Relaxed structures from a DFT study of the (31-41) twin boundary in WC-type WC

They can include metastable forms and reference structures, such as a clean host or a free molecule. Learned potentials proposed many of the starting structures, and made any amorphous part.

One form of the boundary (36 C and 36 W atoms), relaxed in r2SCAN:
72
Lattice="4.0651 0 0 -0.8258 7.5454 0 0 0 24.8553" pbc="T T T"
W 2.247 7.344 0.298
C 2.188 5.151 0.399
W 1.095 1.713 0.973
C 0.211 7.063 1.091
W 3.177 3.629 1.639
C 3.128 1.433 1.769
W 1.2 5.545 2.322
C 1.145 3.349 2.419
W -0.776 7.457 3.026
C 3.207 5.276 3.115
W 2.143 1.836 3.693
C 1.26 7.152 3.821
W 0.141 3.727 4.306
C 0.173 1.599 4.51
C 2.15 3.458 4.997
W 2.232 5.614 5.051
W 0.224 7.444 5.669
C 0.256 5.321 5.857
W 1.11 2.38 6.569
C 1.105 4.559 6.748
W 3.065 0.47 7.351
C 3.13 2.543 7.433
C 1.032 0.674 8.042
W 0.152 6.063 8.03
W 2.128 4.145 8.603
C 2.198 6.351 8.771
W 0.051 2.226 9.318
C 0.093 4.403 9.446
W 2.032 0.317 10.016
C 2.091 2.514 10.107
W 3.188 5.944 10.696
C 0.006 0.6 10.8
W 1.104 4.029 11.355
C 1.156 6.226 11.482
W 3.082 2.116 12.039
C 3.135 4.31 12.149
W 0.992 0.202 12.726
C 1.051 2.395 12.826
W 2.145 5.832 13.4
C 3.028 0.482 13.519
W 0.062 3.917 14.067
C 0.111 6.113 14.197
W 2.04 2.001 14.749
C 2.094 4.197 14.846
W 4.016 0.088 15.454
C 0.032 2.269 15.542
W 1.097 5.709 16.12
C 1.979 0.393 16.249
W 3.099 3.819 16.734
C 3.066 5.947 16.938
C 1.089 4.087 17.425
W 1.007 1.932 17.478
W 3.015 0.102 18.097
C 2.983 2.224 18.284
W 2.129 5.165 18.996
C 2.134 2.987 19.176
W 0.174 7.075 19.778
C 0.109 5.003 19.861
W 3.087 1.482 20.458
C 2.207 6.872 20.47
W 1.111 3.401 21.03
C 1.041 1.194 21.198
W 3.188 5.319 21.746
C 3.146 3.143 21.873
W 1.207 7.228 22.444
C 1.149 5.032 22.534
W 0.051 1.601 23.124
C 3.234 6.946 23.227
W 2.135 3.517 23.783
C 2.083 1.319 23.909
W 0.158 5.429 24.466
C 0.104 3.235 24.576

One form of the boundary (34 C and 34 W atoms), relaxed in r2SCAN:
68
Lattice="4.0651 0 0 -0.8258 7.5454 0 0 0 24.083" pbc="T T T"
W 2.618 3.526 0.3
C 2.557 1.328 0.407
W 0.637 5.425 0.974
C 0.578 3.242 1.109
W 2.703 7.335 1.619
C 2.678 5.135 1.773
W 1.573 1.736 2.334
C 0.698 7.049 2.391
C 3.563 1.502 3.113
W -0.389 3.646 3.084
W 1.667 5.523 3.724
C 1.71 3.308 3.803
W -0.349 7.478 4.2
C -0.352 5.348 4.586
C 1.666 7.255 4.88
W 2.537 1.766 5.11
C 0.545 1.302 5.762
W 0.695 6.315 6.412
W 2.683 4.333 6.825
C 2.745 6.386 7.18
W 0.613 2.305 7.488
C 0.657 4.498 7.61
W 2.628 0.424 8.303
C 2.652 2.631 8.302
C 0.595 0.736 9.04
W -0.322 6.04 8.992
W 1.676 4.128 9.594
C 1.727 6.336 9.763
W 3.651 2.232 10.291
C -0.364 4.401 10.413
W 1.566 0.32 10.977
C 1.613 2.517 11.079
W 2.711 5.937 11.668
C 3.602 0.601 11.759
W 0.621 4.019 12.341
C 0.683 6.217 12.448
W 2.603 2.121 13.015
C 2.662 4.304 13.15
W 0.536 0.211 13.661
C 0.561 2.41 13.815
C 2.541 0.496 14.432
W 1.666 5.809 14.376
W 3.628 3.899 15.126
C -0.324 6.044 15.154
W 1.572 2.023 15.765
C 1.529 4.238 15.844
W 3.588 0.067 16.242
C 3.591 2.198 16.628
C 1.573 0.29 16.922
W 0.702 5.779 17.152
C 2.694 6.243 17.804
W 2.545 1.231 18.453
W 0.556 3.213 18.867
C 0.494 1.159 19.221
W 2.626 5.24 19.529
C 2.583 3.047 19.651
C 0.587 4.915 20.344
W 0.611 7.122 20.345
W 3.561 1.506 21.034
C 2.644 6.809 21.081
W 1.563 3.418 21.636
C 1.513 1.21 21.805
W -0.411 5.314 22.333
C 3.603 3.145 22.454
W 1.674 7.225 23.019
C 1.627 5.028 23.121
W 0.528 1.609 23.71
C -0.363 6.944 23.8

One form of the boundary (38 C and 38 W atoms), relaxed in r2SCAN:
76
Lattice="4.0651 0 0 -0.8258 7.5454 0 0 0 26.7798" pbc="T T T"
W 2.535 1.902 0.295
C 1.658 7.25 0.416
W 0.555 3.816 0.971
C 0.5 1.622 1.088
W 2.651 5.734 1.659
C 2.59 3.533 1.762
W 1.499 0.098 2.339
C 0.609 5.456 2.452
W 3.571 2.008 3.005
C 2.709 7.36 3.128
W 1.592 3.931 3.668
C 1.53 1.732 3.803
W -0.357 5.863 4.402
C 3.625 3.686 4.503
W 2.529 0.206 5.066
C 1.718 5.535 5.114
W 0.513 2.154 5.686
C -0.281 7.525 5.824
W 2.465 4.03 6.347
C 2.51 1.915 6.446
C 1.692 2.386 7.624
W 1.534 0.31 7.708
W 2.758 5.919 8.264
C 3.617 0.447 8.528
W 0.711 3.952 8.849
C 0.736 6.115 9.014
W 2.696 2.034 9.631
C 2.74 4.251 9.681
W 0.58 0.122 10.347
C 0.645 2.34 10.389
W 1.742 5.743 10.96
C 2.627 0.409 11.118
W -0.337 3.847 11.636
C -0.29 6.028 11.768
W 1.639 1.935 12.333
C 1.695 4.128 12.432
W 3.612 0.016 13.02
C 3.672 2.214 13.122
W 0.704 5.644 13.685
C 1.581 0.296 13.806
W 2.684 3.729 14.361
C 2.739 5.924 14.478
W 0.588 1.812 15.049
C 0.649 4.013 15.152
W 1.74 7.447 15.729
C 2.63 2.09 15.842
W -0.332 5.537 16.395
C 0.53 0.185 16.518
W 1.648 3.615 17.058
C 1.709 5.813 17.193
W 3.597 1.683 17.792
C -0.385 3.859 17.893
C 1.521 2.01 18.504
W 0.71 7.34 18.456
W 2.726 5.391 19.076
C 3.52 0.02 19.214
W 0.774 3.515 19.736
C 0.729 5.63 19.836
C 1.548 5.159 21.014
W 1.705 7.235 21.098
W 0.481 1.627 21.654
C -0.377 7.099 21.918
W 2.529 3.594 22.239
C 2.503 1.43 22.404
W 0.543 5.511 23.02
C 0.499 3.294 23.071
W 2.66 7.424 23.737
C 2.594 5.206 23.779
W 1.498 1.802 24.35
C 0.612 7.136 24.508
W 3.577 3.698 25.026
C 3.529 1.517 25.158
W 1.6 5.611 25.723
C 1.544 3.418 25.822
W -0.372 7.53 26.41
C -0.433 5.331 26.512

One form of the boundary (74 C and 74 W atoms), relaxed in r2SCAN:
148
Lattice="8.1301 0 0 -0.8258 7.5454 0 0 0 25.744" pbc="T T T"
C 3.129 4.514 0.047
C 7.193 4.511 0.046
W 2.03 1.077 0.605
W 6.099 1.08 0.611
C 1.147 6.428 0.728
C 5.21 6.427 0.729
W 0.057 2.997 1.287
W 4.12 2.995 1.286
C -0.003 0.803 1.412
C 4.065 0.794 1.391
W 2.136 4.906 1.973
W 6.204 4.906 1.966
C 2.087 2.719 2.072
C 6.152 2.718 2.071
W 4.222 6.798 2.643
W 0.157 6.822 2.657
C 0.098 4.639 2.755
C 4.161 4.627 2.773
W 3.08 1.199 3.281
W 7.14 1.215 3.316
C 2.171 6.534 3.456
C 6.27 6.561 3.464
C 5.173 0.895 4.027
W 1.104 3.133 3.993
W 5.161 3.104 3.996
C 1.023 0.961 4.159
C 7.227 2.905 4.717
W 3.156 5.037 4.72
W 7.228 5.004 4.676
C 3.203 2.82 4.759
W 5.3 6.828 5.386
W 1.04 6.892 5.354
C 5.149 4.723 5.478
C 1.081 4.753 5.485
C 0.947 1.304 5.586
W 4.096 0.814 5.781
W 0.097 2.967 6.692
C 0.275 5.168 6.687
C 4.38 5.254 6.673
W 4.144 3.159 6.786
W 2.057 1.118 7.488
W 6.213 1.098 7.46
C 2.159 3.203 7.594
C 6.24 3.177 7.588
W 3.306 6.685 7.996
W 7.369 6.676 7.953
C 4.137 1.323 8.113
C 0.056 1.332 8.193
W 1.216 4.763 8.715
W 5.292 4.789 8.745
C 1.273 6.967 8.82
C 5.341 6.979 8.836
W 3.175 2.862 9.442
W 7.242 2.875 9.441
C 3.235 5.06 9.506
C 7.314 5.089 9.492
W 1.09 0.946 10.111
W 5.162 0.939 10.081
C 1.154 3.148 10.221
C 5.219 3.151 10.217
W 2.253 6.581 10.756
W 6.322 6.584 10.761
C 3.133 1.224 10.887
C 7.188 1.229 10.894
W 0.171 4.673 11.441
W 4.233 4.672 11.44
C 0.223 6.864 11.558
C 4.286 6.867 11.553
W 2.143 2.754 12.134
W 6.205 2.754 12.133
C 2.2 4.952 12.234
C 6.268 4.95 12.235
W 0.056 0.837 12.811
W 4.121 0.838 12.802
C 0.111 3.034 12.918
C 4.175 3.032 12.919
W 1.205 6.466 13.483
W 5.274 6.469 13.477
C 2.094 1.118 13.601
C 6.157 1.117 13.6
W 7.247 4.549 14.159
W 3.184 4.551 14.158
C 7.308 6.743 14.284
C 3.239 6.752 14.263
W 1.1 2.64 14.838
W 5.169 2.639 14.845
C 1.153 4.828 14.943
C 5.218 4.827 14.944
W 3.082 0.747 15.515
W 7.148 0.723 15.529
C 3.143 2.919 15.645
C 7.206 2.907 15.627
W 0.164 6.331 16.188
W 4.224 6.346 16.153
C 1.035 0.985 16.336
C 5.133 1.012 16.328
W 2.143 4.442 16.868
W 6.2 4.413 16.865
C 2.132 6.65 16.899
C 6.281 6.584 17.031
W 0.077 2.542 17.548
W 4.149 2.508 17.592
C 0.077 4.64 17.589
C 4.101 4.725 17.631
W 6.264 0.653 18.226
W 2.005 0.717 18.258
C 2.155 2.822 18.35
C 6.223 2.793 18.357
C 6.358 6.242 18.458
W 3.208 6.731 18.653
C 2.924 2.291 19.545
C 7.029 2.378 19.559
W 7.208 4.578 19.564
W 3.16 4.387 19.658
W 1.091 6.447 20.332
W 5.248 6.427 20.36
C 5.146 4.342 20.466
C 1.064 4.368 20.46
W -0.065 0.869 20.825
W 3.999 0.86 20.868
C 3.167 6.222 20.985
C 7.248 6.213 21.065
W 2.012 2.757 21.617
W 6.089 2.782 21.587
C 1.963 0.566 21.708
C 6.031 0.578 21.692
W 0.063 4.67 22.313
W 4.129 4.684 22.314
C -0.009 2.457 22.364
C 4.069 2.485 22.378
W 2.142 6.606 22.953
W 6.215 6.599 22.983
C 2.085 4.394 23.089
C 6.15 4.398 23.093
W 0.983 0.962 23.633
W 5.051 0.964 23.628
C 0.117 6.317 23.766
C 4.172 6.322 23.759
W 3.071 2.874 24.312
W 7.133 2.872 24.313
C 3.019 0.678 24.425
C 7.081 0.681 24.43
W 1.099 4.791 25.005
W 5.161 4.792 25.006
C 1.037 2.595 25.107
C 5.104 2.594 25.106
W 3.183 6.707 25.674
W 7.248 6.708 25.683

One form of the boundary (36 C and 36 W atoms), relaxed in r2SCAN:
72
Lattice="4.0651 0 0 -0.8258 7.5454 0 0 0 25.1154" pbc="T T T"
W 0.189 5.515 0.334
C 0.129 3.32 0.442
W 2.276 7.43 1.014
C 2.213 5.233 1.119
W 1.116 1.799 1.697
C 0.247 7.148 1.81
W 3.201 3.714 2.369
C 3.16 1.511 2.489
W 1.233 5.613 3.037
C 1.157 3.451 3.163
W -0.737 7.543 3.722
C 3.314 5.333 3.757
W 2.128 1.94 4.405
C 1.325 7.318 4.506
W 0.076 3.84 5.117
C 0.152 1.684 5.206
C 2.082 3.391 5.838
C 2.086 6.943 5.771
W 0.076 7.331 6.316
W 2.103 5.172 6.782
C 0.068 5.004 6.89
W 1.052 2.198 7.356
W 3.002 0.339 8.212
C 3.083 2.422 8.252
W 0.111 5.982 8.817
C 0.975 0.598 8.97
W 2.129 4.047 9.489
C 2.157 6.244 9.638
W 0.024 2.132 10.158
C 0.087 4.334 10.258
W 2.005 0.231 10.878
C 2.067 2.422 10.962
W 3.16 5.858 11.546
C -0.024 0.516 11.658
W 1.078 3.944 12.204
C 1.131 6.138 12.333
W 3.051 2.03 12.892
C 3.11 4.226 13
W 0.963 0.115 13.572
C 1.026 2.313 13.677
W 2.123 5.746 14.255
C 2.992 0.398 14.368
W 0.038 3.831 14.927
C 0.08 6.034 15.047
W 2.007 1.932 15.595
C 2.083 4.094 15.721
W 3.977 0.002 16.28
C -0.075 2.213 16.315
W 1.111 5.605 16.963
C 1.914 0.227 17.064
W 3.163 3.706 17.675
C 3.087 5.862 17.763
C 1.153 0.603 18.329
C 1.157 4.155 18.396
W 3.163 0.214 18.873
W 1.137 2.373 19.339
C 3.171 2.542 19.448
W 2.187 5.348 19.914
C 0.156 5.124 20.81
W 0.238 7.207 20.77
W 3.128 1.564 21.375
C 2.264 6.947 21.528
W 1.111 3.499 22.047
C 1.082 1.302 22.195
W 3.215 5.413 22.715
C 3.152 3.211 22.816
W 1.234 7.315 23.435
C 1.173 5.124 23.519
W 0.079 1.688 24.104
C 3.263 7.03 24.215
W 2.162 3.602 24.762
C 2.108 1.408 24.891

The cleaved cell (36 C and 36 W atoms, net moment 0.9 μB), relaxed in r2SCAN:
72
Lattice="4.0651 0 0 -0.8258 7.5454 0 0 0 37.8553" pbc="T T F"
W 1.036 2.481 7.027
C 0.868 4.456 7.166
W 3.036 0.489 7.655
C 3.075 2.516 7.771
W 0.199 6.04 8.245
C 1.022 0.719 8.322
W 2.137 4.129 8.921
C 2.204 6.326 9.036
W 0.06 2.218 9.645
C 0.116 4.426 9.746
W 2.039 0.308 10.293
C 2.095 2.513 10.422
W 3.195 5.941 10.975
C 0.01 0.587 11.097
W 1.11 4.031 11.663
C 1.166 6.225 11.77
W 3.085 2.112 12.342
C 3.139 4.309 12.448
W 0.998 0.197 13.02
C 1.056 2.389 13.127
W 2.152 5.829 13.695
C 3.032 0.478 13.815
W 0.068 3.915 14.366
C 0.117 6.11 14.492
W 2.044 1.997 15.049
C 2.1 4.195 15.144
W 4.022 0.085 15.751
C 0.038 2.267 15.842
W 1.103 5.707 16.418
C 1.985 0.391 16.548
W 3.105 3.818 17.032
C 3.072 5.946 17.235
C 1.095 4.085 17.723
W 1.013 1.929 17.778
W 3.022 0.099 18.396
C 2.988 2.224 18.582
W 2.137 5.163 19.295
C 2.142 2.986 19.475
W 0.182 7.074 20.077
C 0.117 5.001 20.158
W 3.096 1.481 20.756
C 2.214 6.87 20.769
W 1.121 3.399 21.33
C 1.05 1.194 21.498
W 3.197 5.318 22.045
C 3.156 3.142 22.172
W 1.216 7.227 22.741
C 1.158 5.031 22.832
W 0.061 1.602 23.422
C 3.243 6.944 23.524
W 2.146 3.516 24.082
C 2.092 1.321 24.208
W 0.167 5.427 24.763
C 0.115 3.235 24.878
W 2.255 7.343 25.447
C 2.201 5.146 25.551
W 1.106 1.716 26.132
C 0.222 7.063 26.235
W 3.191 3.631 26.805
C 3.137 1.435 26.92
W 1.212 5.538 27.469
C 1.155 3.351 27.601
W -0.771 7.469 28.15
C 3.242 5.256 28.258
W 2.164 1.86 28.871
C 1.253 7.186 28.989
W 0.166 3.744 29.546
C 0.16 1.518 29.608
C 2.203 3.536 30.135
W 2.25 5.613 30.16
W 0.176 7.472 30.732
C 0.199 5.498 30.829
